Relaxed crystal structures

Ce2SbN2 (I4/mmm), relaxed in r2SCAN:
{"group": "I4/mmm", "cell": {"a": 3.941, "c": 13.544}, "sites": [["Ce", "4e", 0, 0, 0.3326], ["Sb", "2a", 0, 0, 0], ["N", "4d", 0, 0.5, 0.25]]}

CeNi2Sb2 (I4/mmm), relaxed in r2SCAN:
{"group": "I4/mmm", "cell": {"a": 4.352, "c": 10.671}, "sites": [["Ce", "2a", 0, 0, 0], ["Ni", "4d", 0, 0.5, 0.25], ["Sb", "4e", 0, 0, 0.3634]]}

CeScSbH (I4/mmm), relaxed in PBE:
{"group": "I4/mmm", "cell": {"a": 4.351, "c": 17.638}, "sites": [["Sc", "4c", 0, 0.5, 0], ["Ce", "4e", 0, 0, 0.3139], ["Sb", "4e", 0, 0, 0.1171], ["H", "4d", 0, 0.5, 0.25]]}

LaCeSb (I4/mmm), relaxed in r2SCAN:
{"group": "I4/mmm", "cell": {"a": 4.555, "c": 18.371}, "sites": [["Ce", "4c", 0, 0.5, 0], ["La", "4e", 0, 0, 0.3194], ["Sb", "4e", 0, 0, 0.1351]]}
